Relaxed structures: R-3m TlBiS2(10-14) on Pnma Cs2S(001)

4 cells of TlBiS2(10-14) on 3 of Cs2S(001), with [20-2-1] along [100]; the film is strained by −2.1% and −3.1% in the plane and +1.0% along its normal. The learned potential PET-MAD placed the film on the substrate, for up to three pairs of terminations. DFT then relaxed up to 6 Å on each side of the interface, with the rest of the substrate held and the rest of the film rigid, and the same atoms of each slab alone.

The interface (32 Bi, 48 Cs, 88 S and 32 Tl atoms), relaxed in r2SCAN+rVV10:
200
Lattice="0 8.469 0 -16.0619 0 0 0 0 57.6" pbc="T T F"
Cs -14.722 0.327 7.018
Cs -9.367 0.327 7.018
Cs -4.014 0.327 7.018
S -12.048 2.082 7.941
S -6.694 2.082 7.941
S -1.34 2.082 7.941
Cs -12.044 5.472 7.88
Cs -6.69 5.472 7.88
Cs -1.336 5.472 7.88
Cs -14.723 3.072 9.73
Cs -9.369 3.072 9.73
Cs -4.015 3.072 9.73
S -14.726 6.48 9.908
S -9.373 6.48 9.908
S -4.019 6.48 9.908
Cs -12.041 0.193 10.752
Cs -6.687 0.193 10.752
Cs -1.333 0.193 10.752
Cs -12.046 4.454 12.278
Cs -6.692 4.454 12.278
Cs -1.339 4.454 12.278
S -14.723 2.183 12.941
S -9.369 2.183 12.941
S -4.016 2.183 12.941
Cs -14.723 7.213 13.342
Cs -9.369 7.213 13.342
Cs -4.016 7.213 13.342
Cs -12.046 1.256 14.859
Cs -6.692 1.256 14.859
Cs -1.339 1.256 14.859
S -12.046 6.286 15.261
S -6.692 6.286 15.261
S -1.339 6.286 15.261
Cs -14.723 4.015 15.924
Cs -9.369 4.015 15.924
Cs -4.016 4.015 15.924
Cs -14.723 8.25 17.485
Cs -9.369 8.25 17.485
Cs -4.016 8.25 17.485
S -12.046 2.051 18.148
S -6.692 2.051 18.148
S -1.339 2.051 18.148
Cs -12.046 5.49 18.55
Cs -6.692 5.49 18.55
Cs -1.339 5.49 18.55
Cs -14.723 2.979 20.067
Cs -9.369 2.979 20.067
Cs -4.016 2.979 20.067
S -14.723 6.418 20.468
S -9.369 6.418 20.468
S -4.016 6.418 20.468
Cs -12.046 0.219 21.131
Cs -6.692 0.219 21.131
Cs -1.339 0.219 21.131
Cs -6.69 4.394 22.537
Cs -12.003 4.43 22.646
Cs -1.371 4.428 22.647
S -9.374 2.103 23.224
S -4.001 2.103 23.223
S -14.718 2.151 23.378
Cs -14.72 7.266 23.825
Cs -9.257 7.281 23.931
Cs -4.122 7.281 23.93
Cs -12.006 1.192 25.441
Cs -1.368 1.195 25.441
Cs -6.688 1.372 25.362
S -6.689 5.752 25.69
S -11.951 6.23 25.721
S -1.428 6.23 25.72
Cs -9.474 3.865 26.092
Cs -3.905 3.865 26.089
Cs -14.719 4.132 26.255
S -8.961 0.035 27.462
S -4.408 0.038 27.458
Bi -6.688 6.763 28.082
Bi -10.902 6.822 28.197
Bi -2.469 6.826 28.194
S -12.75 0.222 28.601
S -0.616 0.222 28.599
Bi -14.716 6.891 28.83
S -12.677 4.61 29.104
S -0.687 4.616 29.106
S -8.566 4.852 29.075
S -4.798 4.855 29.076
Tl -6.68 2.614 29.247
Tl -10.576 2.435 29.338
Tl -2.788 2.448 29.335
Tl -14.714 2.487 29.476
S -14.712 7.055 31.386
S -10.677 7.076 31.362
S -2.685 7.077 31.373
S -6.681 7.181 31.498
Bi -12.594 5.149 31.775
Bi -0.767 5.151 31.778
Bi -8.641 5.317 31.755
Bi -4.721 5.317 31.757
Tl -12.654 0.848 32.026
Tl -0.707 0.85 32.024
Tl -8.67 0.905 32.019
Tl -4.69 0.905 32.018
S -10.674 3.228 32.133
S -6.681 3.208 32.111
S -2.687 3.228 32.132
S -14.71 3.217 32.196
S -12.704 5.36 34.75
S -8.688 5.36 34.75
S -4.673 5.36 34.75
S -0.657 5.36 34.75
Bi -14.711 3.418 34.919
Bi -10.696 3.418 34.919
Bi -6.681 3.418 34.919
Bi -2.665 3.418 34.919
Tl -14.711 7.654 34.921
Tl -10.696 7.654 34.921
Tl -6.68 7.654 34.921
Tl -2.665 7.654 34.921
S -12.704 1.477 35.089
S -8.689 1.477 35.089
S -4.673 1.477 35.089
S -0.658 1.477 35.089
S -14.712 3.497 37.766
S -10.696 3.497 37.766
S -6.681 3.497 37.766
S -2.665 3.497 37.766
Bi -12.704 1.555 37.935
Bi -8.688 1.555 37.935
Bi -4.673 1.555 37.935
Bi -0.657 1.555 37.935
Tl -12.703 5.792 37.937
Tl -8.688 5.792 37.937
Tl -4.673 5.792 37.937
Tl -0.657 5.792 37.937
S -14.712 8.083 38.105
S -10.696 8.083 38.105
S -6.681 8.083 38.105
S -2.665 8.083 38.105
S -12.704 1.635 40.782
S -8.688 1.635 40.782
S -4.673 1.635 40.782
S -0.657 1.635 40.782
Tl -14.711 3.929 40.953
Tl -10.696 3.929 40.953
Tl -6.68 3.929 40.953
Tl -2.665 3.929 40.953
Bi -14.711 8.162 40.951
Bi -10.696 8.162 40.951
Bi -6.681 8.162 40.951
Bi -2.665 8.162 40.951
S -12.704 6.221 41.121
S -8.689 6.221 41.121
S -4.673 6.221 41.121
S -0.658 6.221 41.121
S -14.712 8.241 43.798
S -10.696 8.241 43.798
S -6.681 8.241 43.798
S -2.665 8.241 43.798
Tl -12.703 2.067 43.969
Tl -8.688 2.067 43.969
Tl -4.673 2.067 43.969
Tl -0.657 2.067 43.969
Bi -12.704 6.299 43.967
Bi -8.688 6.299 43.967
Bi -4.673 6.299 43.967
Bi -0.657 6.299 43.967
S -14.712 4.358 44.137
S -10.696 4.358 44.137
S -6.681 4.358 44.137
S -2.665 4.358 44.137
Tl -14.71 0.264 46.942
Tl -10.695 0.264 46.942
Tl -6.679 0.264 46.942
Tl -2.664 0.264 46.942
S -12.706 6.46 46.881
S -8.69 6.46 46.881
S -4.675 6.46 46.881
S -0.659 6.46 46.881
Bi -14.712 4.591 47.097
Bi -10.697 4.591 47.097
Bi -6.681 4.591 47.097
Bi -2.666 4.591 47.097
S -12.703 2.569 47.29
S -8.688 2.569 47.29
S -4.672 2.569 47.29
S -0.657 2.569 47.29
S -14.707 4.576 49.787
S -10.691 4.576 49.787
S -6.676 4.576 49.787
S -2.66 4.576 49.787
Bi -12.704 2.49 49.881
Bi -8.688 2.49 49.881
Bi -4.673 2.49 49.881
Bi -0.657 2.49 49.881
S -14.711 0.646 49.953
S -10.695 0.646 49.953
S -6.68 0.646 49.953
S -2.664 0.646 49.953
Tl -12.696 6.796 50.576
Tl -8.681 6.796 50.576
Tl -4.665 6.796 50.576
Tl -0.65 6.796 50.576

The strained slab of R-3m TlBiS2(10-14) alone (32 Bi, 64 S and 32 Tl atoms), relaxed in r2SCAN+rVV10:
128
Lattice="0 8.469 0 -16.0619 0 0 0 0 35.84" pbc="T T F"
Tl -2.663 2.893 7.041
Tl -14.711 2.892 7.138
Tl -6.676 2.893 7.138
Tl -10.694 2.893 7.232
S -12.709 0.578 7.475
S -8.678 0.578 7.475
S -4.663 0.59 7.479
S -0.662 0.59 7.479
Bi -14.711 7.208 7.546
Bi -10.693 7.209 7.545
Bi -6.677 7.208 7.545
Bi -2.662 7.21 7.546
S -12.709 5.147 7.63
S -8.678 5.147 7.63
S -4.663 5.131 7.632
S -0.663 5.13 7.632
S -14.713 7.112 10.149
S -10.694 7.114 10.148
S -6.674 7.112 10.149
S -2.662 7.111 10.15
Bi -12.706 5.115 10.319
Bi -8.681 5.115 10.319
Bi -4.665 5.104 10.314
Bi -0.66 5.104 10.314
Tl -12.705 0.948 10.478
Tl -8.682 0.948 10.477
Tl -4.668 0.952 10.47
Tl -0.657 0.952 10.469
S -14.706 3.216 10.499
S -10.694 3.218 10.499
S -6.681 3.216 10.499
S -2.663 3.213 10.508
S -12.702 5.337 13.263
S -8.686 5.337 13.263
S -4.671 5.337 13.263
S -0.655 5.337 13.263
Bi -14.709 3.395 13.431
Bi -10.694 3.395 13.431
Bi -6.678 3.395 13.431
Bi -2.663 3.395 13.431
Tl -14.709 7.631 13.434
Tl -10.694 7.631 13.434
Tl -6.678 7.631 13.434
Tl -2.663 7.631 13.434
S -12.702 1.454 13.602
S -8.686 1.454 13.602
S -4.671 1.454 13.602
S -0.655 1.454 13.602
S -14.709 3.474 16.279
S -10.694 3.474 16.279
S -6.678 3.474 16.279
S -2.663 3.474 16.279
Bi -12.701 1.532 16.448
Bi -8.686 1.532 16.448
Bi -4.67 1.532 16.448
Bi -0.655 1.532 16.448
Tl -12.701 5.769 16.45
Tl -8.686 5.769 16.45
Tl -4.67 5.769 16.45
Tl -0.655 5.769 16.45
S -14.71 8.06 16.618
S -10.694 8.06 16.618
S -6.679 8.06 16.618
S -2.663 8.06 16.618
S -12.702 1.612 19.295
S -8.686 1.612 19.295
S -4.671 1.612 19.295
S -0.655 1.612 19.295
Tl -14.709 3.906 19.466
Tl -10.694 3.906 19.466
Tl -6.678 3.906 19.466
Tl -2.663 3.906 19.466
Bi -14.709 8.139 19.464
Bi -10.694 8.139 19.464
Bi -6.678 8.139 19.464
Bi -2.663 8.139 19.464
S -12.702 6.198 19.634
S -8.686 6.198 19.634
S -4.671 6.198 19.634
S -0.655 6.198 19.634
S -14.709 8.218 22.311
S -10.694 8.218 22.311
S -6.678 8.218 22.311
S -2.663 8.218 22.311
Tl -12.701 2.044 22.482
Tl -8.686 2.044 22.482
Tl -4.67 2.044 22.482
Tl -0.655 2.044 22.482
Bi -12.701 6.276 22.48
Bi -8.686 6.276 22.48
Bi -4.67 6.276 22.48
Bi -0.655 6.276 22.48
S -14.71 4.335 22.65
S -10.694 4.335 22.65
S -6.679 4.335 22.65
S -2.663 4.335 22.65
S -12.703 6.438 25.394
S -8.688 6.438 25.394
S -4.673 6.438 25.394
S -0.657 6.438 25.394
Tl -14.708 0.241 25.455
Tl -10.693 0.241 25.455
Tl -6.677 0.241 25.455
Tl -2.662 0.241 25.455
Bi -14.71 4.568 25.61
Bi -10.695 4.568 25.61
Bi -6.679 4.568 25.61
Bi -2.664 4.568 25.61
S -12.701 2.546 25.803
S -8.686 2.546 25.803
S -4.67 2.546 25.803
S -0.655 2.546 25.803
S -14.704 4.553 28.3
S -10.689 4.553 28.3
S -6.674 4.553 28.3
S -2.658 4.553 28.3
Bi -12.701 2.467 28.394
Bi -8.686 2.467 28.394
Bi -4.671 2.467 28.394
Bi -0.655 2.467 28.394
S -14.709 0.623 28.465
S -10.693 0.623 28.465
S -6.678 0.623 28.465
S -2.662 0.623 28.465
Tl -12.694 6.773 29.089
Tl -8.679 6.773 29.089
Tl -4.663 6.773 29.089
Tl -0.648 6.773 29.089
